Relaxed structures from a DFT study of gaseous WO2(NH2); name: amidodioxotungsten

They can include metastable forms and fragments. An ion may have rearranged or come apart. Learned potentials proposed many of the starting structures.

The neutral form of WO2(NH2) (2 H, 1 N, 2 O and 1 W atoms, doublet), relaxed in ωB97X-D3(BJ):
6
pbc="F F F"
W 0.609 -0.067 -0.669
O 0.986 -1.663 -1.148
O 1.932 1.009 -0.547
N -0.912 0.209 0.509
H -1.577 -0.51 0.76
H -1.038 1.023 1.095

The cation of WO2(NH2) (2 H, 1 N, 2 O and 1 W atoms, charge +1, singlet), relaxed in ωB97X-D3(BJ):
6
pbc="F F F"
W 0.348 -0.103 -0.972
O 0.587 -1.759 -0.861
O 1.811 0.658 -0.675
N -0.767 0.352 0.485
H -1.37 -0.319 0.954
H -0.609 1.17 1.069

The anion of WO2(NH2) (2 H, 1 N, 2 O and 1 W atoms, charge -1, singlet), relaxed in ωB97X-D3(BJ):
6
pbc="F F F"
W 0.73 -0.15 -0.479
O 0.983 -1.68 -1.265
O 1.948 1.079 -0.652
N -0.904 0.185 0.591
H -1.648 -0.481 0.731
H -1.109 1.047 1.073
